Relaxed crystal structures

CaCoSi2 (P21/m), relaxed in r2SCAN:
{"group": "P2_1/m", "cell": {"a": 4.354, "b": 3.922, "c": 7.898, "beta": 103.38}, "sites": [["Ca", "2e", 0.096, 0.25, 0.2004], ["Co", "2e", 0.3819, 0.25, 0.6053], ["Si", "2e", 0.4653, 0.25, 0.9045], ["Si", "2e", 0.8299, 0.25, 0.5084]]}
